Relaxed structures from a DFT study of the reaction O-WF5* + H2O + H2O → O-WF4(OH)* + HF + H2O (co-reactant's ligand exchange; following O-H* + WF6 → O-WF5* + HF; the grafted W is bonded to one O of the surface) on α-cristobalite SiO2(101) with 4.9 single silanols per nm²

They can include metastable forms and reference structures, such as a clean host or a free molecule. Learned potentials proposed many of the starting structures, and made any amorphous part.

A slab (F4H16O65Si32W), relaxed in r2SCAN+rVV10 with the first 40 atoms held:
118
Lattice="12.8567 0 0 -2.0524 12.6918 0 0 0 27.5" pbc="T T F"
H 7.08 2.814 6
H 3.353 5.987 6
H -0.375 9.16 6
H 8.755 12.333 6
H 1.73 0.184 6.474
H 10.859 3.357 6.474
H 7.132 6.53 6.474
H 3.405 9.703 6.474
O 5.86 1.102 7.332
O 2.133 4.275 7.332
O 11.262 7.448 7.332
O 7.535 10.621 7.332
Si 6.589 2.542 7.355
Si 2.862 5.715 7.355
Si -0.866 8.888 7.355
Si 8.264 12.061 7.355
Si 2.254 0.294 7.843
O 9.266 0.518 7.774
Si 11.383 3.467 7.843
O 5.539 3.691 7.774
Si 7.656 6.64 7.843
O 1.812 6.864 7.774
Si 3.929 9.813 7.843
O 10.942 10.037 7.774
O 0 2.816 7.898
O 9.129 5.989 7.898
O 5.402 9.162 7.898
O 1.675 12.335 7.898
Si 5.232 0.017 8.345
O 2.383 1.84 8.29
Si 1.505 3.19 8.345
O 11.512 5.013 8.29
Si 10.634 6.363 8.345
O 7.785 8.186 8.29
Si 6.907 9.536 8.345
O 4.058 11.358 8.29
O 7.806 2.577 8.414
O 4.078 5.75 8.414
O 0.351 8.923 8.414
O 9.48 12.096 8.414
Si 5.378 4.889 8.848
Si 10.772 11.236 8.849
Si 9.108 1.721 8.85
O 10.408 2.678 8.863
O 6.676 5.85 8.864
Si 1.655 8.067 8.862
O 2.954 9.024 8.861
O -0.775 12.185 8.866
O 5.248 0.656 9.827
O 1.526 3.825 9.828
O 10.673 7.015 9.817
O 6.903 10.169 9.829
O 5.192 4.274 10.328
O 10.49 10.66 10.328
O 8.94 1.153 10.354
O 1.524 7.52 10.383
O 9.178 5.371 11.207
Si 9.983 6.775 11.248
O 1.72 11.703 11.224
Si 4.564 0.42 11.269
O 0.092 2.162 11.263
Si 0.867 3.585 11.278
O 5.431 8.581 11.33
Si 6.255 9.975 11.288
O 3.566 1.64 11.611
O -0.149 4.798 11.606
O 8.967 7.989 11.563
O 5.268 11.209 11.617
Si 11.036 10.84 11.84
Si 9.429 1.401 11.879
Si 5.672 4.511 11.854
Si 1.934 7.745 11.941
O -0.354 10.187 11.924
O 7.149 3.922 12.119
O 10.88 0.764 12.156
O 9.556 2.97 12.227
O 5.774 6.094 12.151
O -1.671 12.398 12.229
O 3.406 7.163 12.291
O 2.016 9.31 12.335
Si 1.134 10.667 12.333
O 5.728 0.442 12.399
Si 12.441 1.101 12.389
O 2.026 3.615 12.407
Si 8.691 4.326 12.352
O 11.13 6.777 12.386
Si 4.977 7.464 12.413
O 7.437 9.984 12.389
Si -0.397 5.924 12.747
Si 8.739 9.092 12.727
Si 5.042 12.352 12.735
O 8.341 0.671 12.831
Si 3.352 2.759 12.769
O 4.628 3.756 12.826
O 0.863 6.933 12.84
O 10.028 10.057 12.843
O 1.152 11.447 13.743
O 8.91 5.02 13.811
O -0.166 1.745 13.861
O 5.418 7.98 13.916
H 6.389 7.967 14.045
O 8.335 8.321 14.112
H 0.733 1.672 14.211
O 3.024 2.079 14.202
H 9.802 4.945 14.178
O -0.759 5.217 14.167
O 4.857 11.628 14.182
H 8.779 7.487 14.307
H -0.309 4.398 14.397
H 3.589 1.371 14.534
H 1.581 11.033 14.507
H 5.155 8.953 15.188
F 2.771 10.372 15.528
F 5.314 0.109 15.781
O 5.176 9.659 15.894
W 4.385 11.292 15.954
F 5.832 12.264 16.552
F 3.886 11.191 17.732

A slab (F4H16O65Si32W), relaxed in r2SCAN+rVV10 with the first 40 atoms held:
118
Lattice="12.8567 0 0 -2.0524 12.6918 0 0 0 27.5" pbc="T T F"
H 7.08 2.814 6
H 3.353 5.987 6
H -0.375 9.16 6
H 8.755 12.333 6
H 1.73 0.184 6.474
H 10.859 3.357 6.474
H 7.132 6.53 6.474
H 3.405 9.703 6.474
O 5.86 1.102 7.332
O 2.133 4.275 7.332
O 11.262 7.448 7.332
O 7.535 10.621 7.332
Si 6.589 2.542 7.355
Si 2.862 5.715 7.355
Si -0.866 8.888 7.355
Si 8.264 12.061 7.355
Si 2.254 0.294 7.843
O 9.266 0.518 7.774
Si 11.383 3.467 7.843
O 5.539 3.691 7.774
Si 7.656 6.64 7.843
O 1.812 6.864 7.774
Si 3.929 9.813 7.843
O 10.942 10.037 7.774
O 0 2.816 7.898
O 9.129 5.989 7.898
O 5.402 9.162 7.898
O 1.675 12.335 7.898
Si 5.232 0.017 8.345
O 2.383 1.84 8.29
Si 1.505 3.19 8.345
O 11.512 5.013 8.29
Si 10.634 6.363 8.345
O 7.785 8.186 8.29
Si 6.907 9.536 8.345
O 4.058 11.358 8.29
O 7.806 2.577 8.414
O 4.078 5.75 8.414
O 0.351 8.923 8.414
O 9.48 12.096 8.414
Si 9.108 1.721 8.85
Si 5.378 4.889 8.848
Si 10.772 11.236 8.848
O 10.407 2.678 8.863
O 6.676 5.85 8.864
Si 1.655 8.067 8.862
O 2.954 9.025 8.861
O -0.775 12.185 8.866
O 5.249 0.656 9.828
O 1.525 3.824 9.829
O 10.672 7.015 9.817
O 6.903 10.171 9.828
O 5.193 4.273 10.328
O 10.491 10.657 10.327
O 8.94 1.149 10.351
O 1.526 7.518 10.383
O 9.181 5.372 11.211
Si 9.985 6.775 11.25
O 1.72 11.705 11.225
Si 4.566 0.422 11.27
O 0.092 2.165 11.269
Si 0.869 3.586 11.281
O 5.438 8.579 11.329
Si 6.258 9.975 11.288
O 3.57 1.642 11.613
O -0.144 4.802 11.611
O 8.969 7.989 11.568
O 5.269 11.206 11.621
Si 11.041 10.839 11.837
Si 9.432 1.397 11.876
Si 5.677 4.51 11.854
Si 1.94 7.746 11.938
O -0.35 10.183 11.92
O 10.883 0.758 12.149
O 7.153 3.917 12.115
O 5.781 6.093 12.149
O 9.561 2.967 12.219
O -1.664 12.398 12.222
O 3.411 7.162 12.288
O 2.024 9.311 12.33
Si 1.136 10.665 12.331
O 5.73 0.441 12.399
Si 12.443 1.097 12.389
O 2.03 3.615 12.409
Si 8.695 4.321 12.352
O 11.134 6.779 12.387
Si 4.983 7.463 12.411
O 7.441 9.987 12.387
Si -0.392 5.93 12.749
Si 8.743 9.096 12.728
Si 5.044 12.352 12.736
O 8.345 0.67 12.83
Si 3.357 2.761 12.771
O 4.632 3.758 12.826
O 0.869 6.937 12.841
O 10.033 10.06 12.843
O 1.15 11.44 13.745
O 8.912 5.005 13.814
O -0.17 1.731 13.864
O 5.423 7.979 13.914
H 6.394 7.965 14.043
O 8.337 8.333 14.117
H 0.725 1.652 14.221
O 3.032 2.082 14.206
H 9.803 4.93 14.181
O -0.754 5.23 14.173
O 4.86 11.633 14.186
H 8.798 7.515 14.334
H -0.275 4.437 14.43
H 3.606 1.387 14.546
H 1.583 11.026 14.506
H 5.163 8.954 15.187
F 2.78 10.366 15.523
F 5.312 0.104 15.788
O 5.185 9.66 15.894
W 4.389 11.29 15.956
F 5.832 12.265 16.559
F 3.888 11.18 17.733

A slab (F4H16O65Si32W), relaxed in r2SCAN+rVV10 with the first 40 atoms held:
118
Lattice="12.8567 0 0 -2.0524 12.6918 0 0 0 27.5" pbc="T T F"
H 7.08 2.814 6
H 3.353 5.987 6
H -0.375 9.16 6
H 8.755 12.333 6
H 1.73 0.184 6.474
H 10.859 3.357 6.474
H 7.132 6.53 6.474
H 3.405 9.703 6.474
O 5.86 1.102 7.332
O 2.133 4.275 7.332
O 11.262 7.448 7.332
O 7.535 10.621 7.332
Si 6.589 2.542 7.355
Si 2.862 5.715 7.355
Si -0.866 8.888 7.355
Si 8.264 12.061 7.355
Si 2.254 0.294 7.843
O 9.266 0.518 7.774
Si 11.383 3.467 7.843
O 5.539 3.691 7.774
Si 7.656 6.64 7.843
O 1.812 6.864 7.774
Si 3.929 9.813 7.843
O 10.942 10.037 7.774
O 0 2.816 7.898
O 9.129 5.989 7.898
O 5.402 9.162 7.898
O 1.675 12.335 7.898
Si 5.232 0.017 8.345
O 2.383 1.84 8.29
Si 1.505 3.19 8.345
O 11.512 5.013 8.29
Si 10.634 6.363 8.345
O 7.785 8.186 8.29
Si 6.907 9.536 8.345
O 4.058 11.358 8.29
O 7.806 2.577 8.414
O 4.078 5.75 8.414
O 0.351 8.923 8.414
O 9.48 12.096 8.414
Si 9.109 1.723 8.847
Si 5.373 4.891 8.85
Si 1.65 8.065 8.85
O 10.408 2.679 8.864
O 6.679 5.845 8.866
O 2.954 9.02 8.865
Si 10.777 11.237 8.853
O -0.773 12.188 8.865
O 5.265 0.636 9.835
O 1.547 3.841 9.818
O 10.677 6.983 9.833
O 6.909 10.156 9.838
O 5.147 4.307 10.338
O 1.453 7.489 10.343
O 10.548 10.671 10.346
O 8.943 1.159 10.351
O 0.177 2.113 11.219
Si 4.627 0.377 11.292
Si 0.911 3.557 11.269
O 9.199 5.362 11.271
Si 10.041 6.746 11.294
O 5.549 8.487 11.345
Si 6.317 9.914 11.316
O 1.808 11.646 11.281
O 3.602 1.568 11.645
O -0.14 4.724 11.631
O 9.047 7.971 11.627
O 5.294 11.11 11.691
Si 9.471 1.377 11.865
Si 5.686 4.463 11.854
Si 1.956 7.654 11.871
Si -1.752 10.837 11.859
O 7.16 3.819 11.981
O 3.435 7.026 12.048
O -0.284 10.179 11.963
O 10.937 0.753 12.083
O 9.568 2.937 12.276
Si 8.668 4.277 12.341
O 5.824 6.024 12.264
O 2.092 9.208 12.301
O -1.603 12.394 12.268
O 5.81 0.415 12.401
Si 12.49 1.091 12.359
O 2.084 3.588 12.382
O 11.203 6.715 12.414
Si 4.966 7.383 12.375
O 7.507 9.957 12.403
Si 1.231 10.576 12.355
O 8.424 0.606 12.822
Si 3.381 2.71 12.776
O 4.677 3.679 12.842
Si -0.332 5.851 12.788
O 0.928 6.868 12.826
Si 8.814 9.083 12.782
Si 5.11 12.307 12.76
O 10.095 10.067 12.86
O -0.179 1.794 13.816
O 8.782 4.997 13.796
O 1.346 11.269 13.816
O 5.039 7.972 13.906
H 0.709 1.754 14.198
O 3.013 2.035 14.206
O -0.516 5.159 14.235
O 8.453 8.371 14.194
O 4.936 11.677 14.247
H -0.478 4.198 14.278
H 5.911 8.137 14.292
H 8.894 7.543 14.407
H 3.494 1.251 14.493
H 1.706 10.738 14.534
H 8.853 4.445 14.577
H 3.901 8.924 14.76
O 3.515 9.663 15.294
F 5.97 9.889 15.975
W 4.527 11.07 15.954
F 3.055 12.21 16.005
F 5.714 12.345 16.619
F 4.12 10.662 17.714
